Relaxed crystal structures

Zr12Fe11Si12 (Pm), no spin, relaxed in r2SCAN:
{"group": "Pm", "cell": {"a": 6.467, "b": 11.978, "c": 6.829, "beta": 89.66}, "sites": [["Zr", "1a", 0.0113, 0, 0.1966], ["Zr", "1a", 0.5146, 0, 0.2979], ["Zr", "2c", 0.014, 0.3329, 0.2061], ["Zr", "2c", 0.5141, 0.3321, 0.3112], ["Zr", "1b", 0.988, 0.5, 0.8102], ["Zr", "1b", 0.487, 0.5, 0.7054], ["Zr", "2c", 0.9826, 0.1694, 0.8106], ["Zr", "2c", 0.4905, 0.164, 0.7095], ["Fe", "1a", 0.8499, 0, 0.5754], ["Fe", "2c", 0.3492, 0.3324, 0.9435], ["Fe", "2c", 0.8481, 0.3327, 0.5707], ["Fe", "1b", 0.651, 0.5, 0.072], ["Fe", "1b", 0.1519, 0.5, 0.4464], ["Fe", "2c", 0.657, 0.1691, 0.072], ["Fe", "2c", 0.1524, 0.1666, 0.4459], ["Si", "1a", 0.208, 0, 0.5939], ["Si", "1a", 0.7073, 0, 0.9082], ["Si", "2c", 0.2083, 0.3327, 0.6136], ["Si", "2c", 0.7068, 0.3347, 0.9027], ["Si", "1b", 0.7939, 0.5, 0.4012], ["Si", "1b", 0.2947, 0.5, 0.1139], ["Si", "2c", 0.7948, 0.1649, 0.4033], ["Si", "2c", 0.294, 0.1658, 0.1132]]}

TmFe4Si2 (Pnnm), relaxed in r2SCAN:
{"group": "Pnnm", "cell": {"a": 6.478, "b": 7.535, "c": 3.992}, "sites": [["Tm", "2a", 0, 0, 0], ["Fe", "4g", 0.1467, 0.3762, 0], ["Fe", "4g", 0.4402, 0.1524, 0], ["Si", "4g", 0.2477, 0.6842, 0]]}

TmFe4Si2 (Pnnm), no spin, relaxed in r2SCAN:
{"group": "Pnnm", "cell": {"a": 6.761, "b": 7.173, "c": 3.666}, "sites": [["Tm", "2a", 0, 0, 0], ["Fe", "4g", 0.147, 0.4064, 0], ["Fe", "4g", 0.4313, 0.1481, 0], ["Si", "4g", 0.2667, 0.706, 0]]}

TmFe4Si2 (P42/mnm), no spin, relaxed in r2SCAN:
{"group": "P4_2/mnm", "cell": {"a": 6.99, "c": 3.638}, "sites": [["Tm", "2a", 0, 0, 0], ["Fe", "8i", 0.1482, 0.5813, 0], ["Si", "4f", 0.2807, 0.2807, 0]]}
